Relaxed crystal structures

Sr5La5CuNi4O20 (P1), relaxed in r2SCAN:
{"group": "P1", "cell": {"a": 6.756, "b": 8.566, "c": 8.561, "alpha": 90.04, "beta": 67.54, "gamma": 82.68}, "sites": [["Sr", "1a", 0, 0, 0], ["Sr", "1a", -0.0009, 0.5994, 0.8027], ["Sr", "1a", -0.0007, 0.2004, 0.6033], ["Sr", "1a", 0.0007, 0.3995, 0.2007], ["Sr", "1a", 0.431, 0.8566, 0.5721], ["La", "1a", 0.4411, 0.2557, 0.7678], ["La", "1a", 0.4427, 0.0555, 0.1713], ["La", "1a", 0.4431, 0.4571, 0.3711], ["La", "1a", 0.4439, 0.6553, 0.9674], ["La", "1a", 0.9881, 0.8011, 0.4053], ["Cu", "1a", 0.7242, 0.7278, 0.1846], ["Ni", "1a", 0.7184, 0.928, 0.7858], ["Ni", "1a", 0.7259, 0.3268, 0.9842], ["Ni", "1a", 0.7241, 0.1289, 0.3848], ["Ni", "1a", 0.7243, 0.5269, 0.5848], ["O", "1a", 0.0312, 0.8947, 0.6841], ["O", "1a", 0.051, 0.2926, 0.8867], ["O", "1a", 0.0535, 0.0872, 0.2895], ["O", "1a", 0.0557, 0.5043, 0.4827], ["O", "1a", 0.0615, 0.696, 0.0896], ["O", "1a", 0.3755, 0.7618, 0.2826], ["O", "1a", 0.3966, 0.5497, 0.6859], ["O", "1a", 0.3981, 0.1721, 0.4808], ["O", "1a", 0.4009, 0.3576, 0.0818], ["O", "1a", 0.4005, 0.9617, 0.8873], ["O", "1a", 0.7116, 0.8314, 0.9841], ["O", "1a", 0.7117, 0.5271, 0.0874], ["O", "1a", 0.7089, 0.125, 0.8871], ["O", "1a", 0.7134, 0.425, 0.791], ["O", "1a", 0.7132, 0.2303, 0.1847], ["O", "1a", 0.7104, 0.7304, 0.6892], ["O", "1a", 0.7102, 0.0288, 0.5904], ["O", "1a", 0.7187, 0.3278, 0.4866], ["O", "1a", 0.7138, 0.9333, 0.2891], ["O", "1a", 0.7145, 0.6275, 0.3896]]}

Sr5La5CuNi4O20 (P1), relaxed in r2SCAN+U:
{"group": "P1", "cell": {"a": 6.768, "b": 8.589, "c": 8.583, "alpha": 90.05, "beta": 67.53, "gamma": 82.69}, "sites": [["Sr", "1a", 0, 0, 0], ["Sr", "1a", -0.001, 0.5992, 0.8026], ["Sr", "1a", 0.0001, 0.2, 0.6033], ["Sr", "1a", 0.0004, 0.3998, 0.2001], ["Sr", "1a", 0.4317, 0.8562, 0.5716], ["La", "1a", 0.4406, 0.2562, 0.7681], ["La", "1a", 0.4429, 0.0553, 0.171], ["La", "1a", 0.4434, 0.4572, 0.3705], ["La", "1a", 0.4444, 0.6549, 0.9673], ["La", "1a", 0.9889, 0.8005, 0.4049], ["Cu", "1a", 0.7245, 0.728, 0.1842], ["Ni", "1a", 0.7183, 0.9277, 0.7856], ["Ni", "1a", 0.7264, 0.3264, 0.9837], ["Ni", "1a", 0.7247, 0.1286, 0.3846], ["Ni", "1a", 0.7251, 0.5266, 0.5846], ["O", "1a", 0.032, 0.8943, 0.6834], ["O", "1a", 0.0547, 0.2914, 0.8856], ["O", "1a", 0.0562, 0.0861, 0.2892], ["O", "1a", 0.0598, 0.5052, 0.4806], ["O", "1a", 0.0616, 0.6962, 0.0895], ["O", "1a", 0.3749, 0.7626, 0.2822], ["O", "1a", 0.3945, 0.5485, 0.6875], ["O", "1a", 0.3974, 0.1727, 0.4816], ["O", "1a", 0.3986, 0.3574, 0.0813], ["O", "1a", 0.4002, 0.9614, 0.8873], ["O", "1a", 0.7107, 0.8314, 0.9844], ["O", "1a", 0.7103, 0.5292, 0.088], ["O", "1a", 0.7098, 0.1238, 0.8862], ["O", "1a", 0.7152, 0.4245, 0.791], ["O", "1a", 0.7137, 0.2304, 0.1838], ["O", "1a", 0.7107, 0.7306, 0.6895], ["O", "1a", 0.7109, 0.0274, 0.5916], ["O", "1a", 0.7202, 0.3269, 0.4859], ["O", "1a", 0.7138, 0.9323, 0.2887], ["O", "1a", 0.7139, 0.6286, 0.388]]}
